Relaxed structures: Fm-3m MgS(100) on Pmc21 AlInN2(010) [wurtzite (10-10)]

4 cells of MgS(100) on 3 of AlInN2(010), with [001] along [001]; the film is strained by +3.6% and −4.8% in the plane and +0.8% along its normal. The learned potential PET-MAD placed the film on the substrate, for up to three pairs of terminations. DFT then relaxed up to 6 Å on each side of the interface, with the rest of the substrate held and the rest of the film rigid, and the same atoms of each slab alone.

The interface (24 Al, 24 In, 28 Mg, 48 N and 28 S atoms), relaxed in r2SCAN+rVV10:
152
Lattice="0 5.3682 0 -9.8641 0 0 0 0 53.76" pbc="T T F"
N -6.577 3.134 7.02
N -3.288 3.134 7.02
N 0 3.134 7.02
In -6.578 5.17 7.179
In -3.29 5.17 7.179
In -0.002 5.17 7.179
Al -8.22 2.661 7.803
Al -4.932 2.661 7.803
Al -1.644 2.661 7.803
N -8.222 0.783 8.043
N -4.934 0.783 8.043
N -1.646 0.783 8.043
N -8.221 3.475 9.568
N -4.933 3.475 9.568
N -1.645 3.475 9.568
Al -8.22 5.346 9.783
Al -4.932 5.346 9.783
Al -1.644 5.346 9.783
N -6.577 0.509 10.599
N -3.289 0.509 10.599
N -0.001 0.509 10.599
In -6.577 2.694 10.663
In -3.289 2.694 10.663
In -0.001 2.694 10.663
In -6.576 5.364 12.694
In -3.288 5.364 12.694
In 0 5.364 12.694
N -6.576 3.183 12.773
N -3.288 3.183 12.773
N 0 3.183 12.773
Al -8.22 2.673 13.637
Al -4.932 2.673 13.637
Al -1.644 2.673 13.637
N -8.22 0.796 13.789
N -4.932 0.796 13.789
N -1.644 0.796 13.789
N -8.22 3.481 15.333
N -4.932 3.481 15.333
N -1.644 3.481 15.333
Al -8.22 5.357 15.485
Al -4.932 5.357 15.485
Al -1.644 5.357 15.485
N -6.576 0.499 16.349
N -3.288 0.499 16.349
N 0 0.499 16.349
In -6.576 2.68 16.428
In -3.288 2.68 16.428
In 0 2.68 16.428
N -6.576 3.183 18.535
N -3.288 3.183 18.535
N 0 3.183 18.535
In -6.576 5.364 18.456
In -3.288 5.364 18.456
In 0 5.364 18.456
Al -8.22 2.673 19.399
Al -4.932 2.673 19.399
Al -1.644 2.673 19.399
N -8.22 0.796 19.551
N -4.932 0.796 19.551
N -1.644 0.796 19.551
N -8.22 3.481 21.095
N -4.932 3.481 21.095
N -1.644 3.481 21.095
Al -8.22 5.357 21.247
Al -4.932 5.357 21.247
Al -1.644 5.357 21.247
N -6.576 0.499 22.111
N -3.288 0.499 22.111
N 0 0.499 22.111
In -6.576 2.68 22.191
In -3.288 2.68 22.191
In 0 2.68 22.191
In -6.577 0.007 24.219
In -3.247 0.007 24.229
In -0.038 0.007 24.23
N -6.577 3.189 24.279
N -3.252 3.194 24.293
N -0.034 3.194 24.295
Al -8.245 2.673 25.091
Al -4.906 2.673 25.087
Al -1.643 2.668 25.202
N -8.245 0.804 25.264
N -4.906 0.804 25.258
N -1.643 0.791 25.415
N -8.239 3.49 26.788
N -4.911 3.491 26.781
N -1.643 3.473 26.954
Al -8.218 5.367 26.993
Al -4.931 5.366 26.985
Al -1.644 0 27.178
In -6.572 2.538 27.631
N -6.572 0.487 27.728
In -9.813 2.617 27.902
In -3.34 2.616 27.896
N -9.795 0.475 27.967
N -3.359 0.476 27.962
Mg -9.193 0.295 30.004
Mg -4.001 0.295 29.989
S -4.088 3.061 30.337
S -9.115 3.061 30.353
S -6.601 0.365 30.922
S -1.669 0.373 31.009
Mg -6.601 3.087 31.09
Mg -1.671 3.082 31.171
Mg -6.603 0.366 33.439
Mg -1.671 0.368 33.538
S -6.603 3.046 33.545
S -1.671 3.048 33.608
S -9.066 0.358 33.699
S -4.14 0.358 33.699
Mg -9.065 3.037 33.8
Mg -4.141 3.036 33.802
Mg -9.069 0.361 36.283
S -6.603 0.361 36.283
Mg -4.137 0.361 36.283
S -1.671 0.361 36.283
S -9.069 3.045 36.283
Mg -6.603 3.045 36.283
S -4.137 3.045 36.283
Mg -1.671 3.045 36.283
S -9.069 0.361 38.893
Mg -6.603 0.361 38.893
S -4.137 0.361 38.893
Mg -1.671 0.361 38.893
Mg -9.069 3.045 38.893
S -6.603 3.045 38.893
Mg -4.137 3.045 38.893
S -1.671 3.045 38.893
Mg -9.069 0.361 41.504
S -6.603 0.361 41.504
Mg -4.137 0.361 41.504
S -1.671 0.361 41.504
S -9.069 3.045 41.504
Mg -6.603 3.045 41.504
S -4.137 3.045 41.504
Mg -1.671 3.045 41.504
S -9.069 0.356 44.082
S -4.137 0.356 44.082
S -6.603 3.041 44.082
S -1.671 3.041 44.082
Mg -6.604 0.363 44.166
Mg -1.672 0.363 44.166
Mg -9.07 3.048 44.166
Mg -4.138 3.048 44.166
Mg -9.071 0.363 46.597
Mg -4.139 0.363 46.597
Mg -6.605 3.047 46.597
Mg -1.673 3.047 46.597
S -6.603 0.357 46.791
S -1.671 0.357 46.791
S -9.069 3.042 46.791
S -4.137 3.042 46.791

The strained slab of Fm-3m MgS(100) alone (28 Mg and 28 S atoms), relaxed in r2SCAN+rVV10:
56
Lattice="0 5.3682 0 -9.8641 0 0 0 0 28.8" pbc="T T F"
S -6.606 0.358 6.488
S -1.674 0.358 6.488
S -9.072 3.042 6.488
S -4.14 3.042 6.488
Mg -9.072 0.36 6.686
Mg -4.14 0.36 6.686
Mg -6.606 3.044 6.686
Mg -1.674 3.044 6.686
Mg -6.605 0.361 9.128
Mg -1.673 0.361 9.128
Mg -9.071 3.045 9.128
Mg -4.139 3.045 9.128
S -9.071 0.36 9.197
S -4.139 0.36 9.197
S -6.605 3.044 9.197
S -1.673 3.044 9.197
Mg -9.07 0.364 11.789
S -6.604 0.364 11.789
Mg -4.138 0.364 11.789
S -1.672 0.364 11.789
S -9.07 3.048 11.789
Mg -6.604 3.048 11.789
S -4.138 3.048 11.789
Mg -1.672 3.048 11.789
S -9.07 0.364 14.4
Mg -6.604 0.364 14.4
S -4.138 0.364 14.4
Mg -1.672 0.364 14.4
Mg -9.07 3.048 14.4
S -6.604 3.048 14.4
Mg -4.138 3.048 14.4
S -1.672 3.048 14.4
Mg -9.07 0.364 17.01
S -6.604 0.364 17.01
Mg -4.138 0.364 17.01
S -1.672 0.364 17.01
S -9.07 3.048 17.01
Mg -6.604 3.048 17.01
S -4.138 3.048 17.01
Mg -1.672 3.048 17.01
S -9.07 0.359 19.588
S -4.138 0.359 19.588
S -6.604 3.043 19.588
S -1.672 3.043 19.588
Mg -6.605 0.366 19.672
Mg -1.673 0.366 19.672
Mg -9.071 3.05 19.672
Mg -4.139 3.05 19.672
Mg -9.072 0.366 22.103
Mg -4.14 0.366 22.103
Mg -6.606 3.05 22.103
Mg -1.674 3.05 22.103
S -6.604 0.36 22.297
S -1.672 0.36 22.297
S -9.07 3.044 22.297
S -4.138 3.044 22.297
